Relaxed crystal structures

LaTaSiO6 (P312), relaxed in r2SCAN:
{"group": "P312", "cell": {"a": 5.036, "c": 5.17}, "sites": [["La", "1a", 0, 0, 0], ["Si", "1d", "1/3", "2/3", 0.5], ["Ta", "1f", "2/3", "1/3", 0.5], ["O", "6l", 0.3657, 0.3922, 0.299]]}

LaSnTaO6 (Pna21), relaxed in r2SCAN:
{"group": "Pna2_1", "cell": {"a": 11.264, "b": 5.517, "c": 7.684}, "sites": [["La", "4a", 0.0401, 0.5412, 0.25], ["Ta", "4a", 0.1444, 0.0463, 0.9964], ["Sn", "4a", 0.1419, 0.0413, 0.5044], ["O", "4a", 0.9782, 0.2363, 0.0358], ["O", "4a", 0.9755, 0.2235, 0.4644], ["O", "4a", 0.2046, 0.3673, 0.0589], ["O", "4a", 0.2142, 0.3742, 0.4423], ["O", "4a", 0.1438, 0.9466, 0.2444], ["O", "4a", 0.123, 0.1551, 0.7549]]}

LaHfTaO6 (P212121), relaxed in r2SCAN:
{"group": "P2_12_12_1", "cell": {"a": 11.315, "b": 7.729, "c": 5.51}, "sites": [["La", "4a", 0.0408, 0.2504, 0.7923], ["Ta", "4a", 0.1412, 0.9953, 0.2888], ["Hf", "4a", 0.1454, 0.5049, 0.2953], ["O", "4a", 0.9826, 0.0366, 0.4782], ["O", "4a", 0.9701, 0.4631, 0.4813], ["O", "4a", 0.2152, 0.0578, 0.6138], ["O", "4a", 0.202, 0.4399, 0.6345], ["O", "4a", 0.1434, 0.2434, 0.1977], ["O", "4a", 0.1215, 0.7579, 0.4061]]}

LaHfTaO6 (Pmc21), relaxed in r2SCAN:
{"group": "Pmc2_1", "cell": {"a": 7.709, "b": 5.522, "c": 11.327}, "sites": [["La", "2a", 0, 0.2906, 0.0405], ["La", "2b", 0.5, 0.2028, 0.9589], ["Ta", "4c", 0.746, 0.7931, 0.1428], ["Hf", "4c", 0.7556, 0.7085, 0.8566], ["O", "4c", 0.7854, 0.9818, 0.981], ["O", "4c", 0.7126, 0.5231, 0.0285], ["O", "4c", 0.8106, 0.1109, 0.2061], ["O", "4c", 0.6907, 0.3671, 0.7866], ["O", "2a", 0, 0.7001, 0.1436], ["O", "2b", 0.5, 0.8113, 0.8569], ["O", "2b", 0.5, 0.8976, 0.1221], ["O", "2a", 0, 0.5804, 0.8804]]}

LaZrTaO6 (Pna21), relaxed in r2SCAN:
{"group": "Pna2_1", "cell": {"a": 11.365, "b": 5.519, "c": 7.741}, "sites": [["La", "4a", 0.0404, 0.5422, 0.25], ["Ta", "4a", 0.1412, 0.0426, 0.9961], ["Zr", "4a", 0.1456, 0.0399, 0.5062], ["O", "4a", 0.9786, 0.2323, 0.0365], ["O", "4a", 0.9736, 0.2279, 0.463], ["O", "4a", 0.2042, 0.3625, 0.0637], ["O", "4a", 0.2135, 0.3848, 0.4413], ["O", "4a", 0.1432, 0.9433, 0.2427], ["O", "4a", 0.1203, 0.1583, 0.7572]]}

La2HfZrTa2O12 (Pc), relaxed in r2SCAN:
{"group": "Pc", "cell": {"a": 7.731, "b": 5.518, "c": 11.34, "beta": 90.01}, "sites": [["La", "2a", 0.25, 0.2926, 0.0405], ["La", "2a", 0.7506, 0.2079, 0.9595], ["Ta", "2a", 0.9967, 0.7938, 0.1421], ["Ta", "2a", 0.4965, 0.7072, 0.8588], ["Zr", "2a", 0.5065, 0.7903, 0.1457], ["Hf", "2a", 0.006, 0.7098, 0.8558], ["O", "2a", 0.0372, 0.9829, 0.9784], ["O", "2a", 0.5365, 0.5178, 0.0214], ["O", "2a", 0.4638, 0.9784, 0.9733], ["O", "2a", 0.9635, 0.5238, 0.0254], ["O", "2a", 0.0628, 0.1127, 0.2057], ["O", "2a", 0.564, 0.387, 0.7961], ["O", "2a", 0.4418, 0.1355, 0.213], ["O", "2a", 0.9422, 0.3693, 0.7862], ["O", "2a", 0.2431, 0.6941, 0.1433], ["O", "2a", 0.7441, 0.8055, 0.8568], ["O", "2a", 0.7577, 0.9084, 0.1206], ["O", "2a", 0.2567, 0.5936, 0.8793]]}
